Relaxed point defects in RuO2 (Pa-3)

Each is one defect in a periodic cell, named by the atoms that it adds and removes. Nearby atoms may have rearranged, and its site needn't be the most stable one. Unless it was free, the lattice is the bulk crystal's, which may come from another functional.

One O vacancy (O63Ru32, net moment 0.1 μB), relaxed in r2SCAN:
95
Lattice="0 0 -9.7106 0 9.6798 4.8553 9.6964 0 -4.8553" pbc="T T T"
Ru 9.61 2.438 -12.062
O 8.937 0.731 -11.393
O 7.954 3.157 -11.409
O 6.535 0.73 -10.422
O 5.559 3.147 -10.434
Ru 0.033 0.036 -9.681
Ru 9.688 0.002 -9.71
Ru 7.258 2.415 -9.695
Ru 9.689 4.849 -9.705
Ru 7.281 7.27 -9.707
O 4.046 1.678 -8.964
O 8.959 1.684 -8.98
O 3.156 4.144 -9.026
O 7.99 4.112 -8.982
O 8.974 6.542 -8.987
O 8.016 8.961 -8.975
O 6.538 1.693 -7.995
O 0.751 4.033 -8.022
O 5.565 4.112 -8.01
O 6.549 6.534 -8.005
O 5.57 8.946 -8.004
Ru 7.279 0.002 -7.275
Ru 4.841 2.414 -7.287
Ru 9.69 2.423 -7.291
Ru 2.422 4.835 -7.296
Ru 7.267 4.843 -7.282
Ru 4.847 7.258 -7.284
Ru 7.263 9.678 -7.28
O 4.15 0.697 -6.561
O 3.089 3.091 -6.622
O 7.992 3.152 -6.56
O 4.112 5.558 -6.565
O 8.963 5.58 -6.557
O 3.15 7.99 -6.566
O 7.995 7.992 -6.558
O 8.979 0.742 -6.541
O 1.684 0.755 -5.653
O 6.556 0.728 -5.568
O 5.564 3.144 -5.589
O 0.69 3.154 -5.552
O 1.692 5.563 -5.587
O 6.54 5.571 -5.577
O 0.736 8.012 -5.57
O 5.577 7.991 -5.581
Ru 2.416 2.416 -4.864
Ru 7.273 2.424 -4.857
Ru 4.843 4.832 -4.86
Ru 9.694 4.842 -4.866
Ru 2.424 7.251 -4.865
Ru 7.276 7.261 -4.854
Ru 4.844 9.671 -4.854
O 3.145 4.102 -4.152
O 4.122 1.688 -4.142
O 8.984 1.714 -4.092
O 7.999 4.118 -4.14
O 4.128 6.52 -4.137
O 8.975 6.533 -4.127
O 3.167 8.915 -4.134
O 8.002 8.949 -4.124
O 1.698 1.694 -3.161
O 6.546 1.692 -3.154
O 0.718 4.124 -3.154
O 5.575 4.112 -3.157
O 1.701 6.537 -3.156
O 5.586 8.949 -3.157
O 6.553 6.532 -3.145
O 0.766 8.968 -3.13
Ru 2.425 0.006 -2.427
Ru 4.851 2.413 -2.433
Ru 7.274 4.849 -2.438
Ru 2.415 4.855 -2.437
Ru 0 7.271 -2.423
Ru 4.865 7.255 -2.437
Ru 2.498 9.597 -2.416
O 4.126 0.729 -1.704
O 3.146 3.158 -1.746
O 4.126 5.567 -1.711
O 8.974 5.571 -1.711
O 3.156 7.954 -1.698
O 8.007 7.996 -1.698
O 0.724 3.174 -0.76
O 1.717 0.771 -0.714
O 1.69 5.581 -0.729
O 6.557 5.578 -0.723
O 0.721 7.996 -0.717
O 5.583 7.989 -0.727
Ru 2.435 2.5 -0.081
Ru 4.856 4.852 -0.009
Ru 2.417 7.263 0.008
Ru 4.856 9.677 0.004
O 4.13 6.54 0.722
O 3.143 8.955 0.72
O 1.703 6.528 1.707
O 0.727 8.958 1.707
Ru 0.005 7.268 2.432
